Relaxed point defects in TiIrO4 (Cmmm)

Each is one defect in a periodic cell, named by the atoms that it adds and removes. Nearby atoms may have rearranged, and its site needn't be the most stable one. Unless it was free, the lattice is the bulk crystal's, which may come from another functional.

One interstitial Al atom (AlIr12O48Ti12, net moment 0.1 μB), relaxed in r2SCAN with the lattice free:
73
Lattice="-6.5448 -6.5617 0 -6.3982 6.4152 0 0 0 -9.1933" pbc="T T T"
O -6.474 -4.575 -9.191
O -6.547 -2.04 -9.18
O -3.197 -1.318 -9.18
O -9.703 1.151 -9.165
O -3.271 1.217 -9.191
O -6.44 1.907 -9.165
Ti -6.565 -6.535 -9.133
Ti -6.485 -0.064 -9.147
Ti -9.658 3.122 -9.147
Ti -3.18 3.178 -9.133
O -8.478 -3.404 -7.653
Ir -6.487 -3.308 -7.656
O -4.515 -3.26 -7.661
O -11.719 -0.164 -7.652
Ir -9.702 -0.133 -7.652
O -7.729 -0.066 -7.657
O -5.229 -0.098 -7.661
Ir -3.257 -0.05 -7.656
O -1.267 0.047 -7.653
O -8.413 3.124 -7.657
Ir -6.441 3.191 -7.652
O -4.424 3.221 -7.652
O -6.471 -4.575 -6.123
Ti -9.692 -3.384 -6.131
O -6.544 -2.039 -6.136
O -9.636 -1.417 -6.107
O -3.201 -1.319 -6.136
Ti -6.5 -0.064 -6.101
Ti -0.052 0.026 -6.131
O -9.703 1.15 -6.142
O -3.273 1.218 -6.123
O -6.439 1.907 -6.142
Ti -9.643 3.121 -6.101
O -6.507 4.474 -6.107
O -11.669 -0.199 -4.658
O -4.474 3.256 -4.658
Ir -6.457 -3.287 -4.606
O -4.501 -3.242 -4.624
Ir -9.675 -0.099 -4.607
O -7.705 -0.052 -4.575
O -5.244 -0.115 -4.624
Ir -3.288 -0.071 -4.606
O -8.437 3.109 -4.575
Ir -6.468 3.156 -4.607
O -8.501 -3.584 -4.421
O -1.244 0.227 -4.421
O -6.376 -4.613 -3.061
O -6.478 -2.047 -3.062
O -9.734 -1.363 -3.055
O -3.267 -1.31 -3.062
O -9.726 1.157 -3.057
O -3.368 1.255 -3.061
Al -1.6 1.602 -3.057
O -6.416 1.901 -3.057
O -6.409 4.42 -3.055
Ti -3.288 -3.29 -3.025
Ti -12.606 -0.338 -3.044
Ti -6.457 -0.068 -3.025
Ti -3.536 3.396 -3.044
O -8.504 -3.583 -1.714
O -1.24 0.226 -1.714
Ir -6.465 -3.288 -1.514
O -4.506 -3.242 -1.498
Ir -9.668 -0.099 -1.502
O -7.702 -0.052 -1.546
O -5.239 -0.116 -1.498
Ir -3.28 -0.07 -1.514
O -8.441 3.11 -1.546
Ir -6.474 3.156 -1.502
O -11.661 -0.2 -1.449
O -4.482 3.257 -1.449
O -9.637 -1.415 -0.005
O -6.505 4.473 -0.005
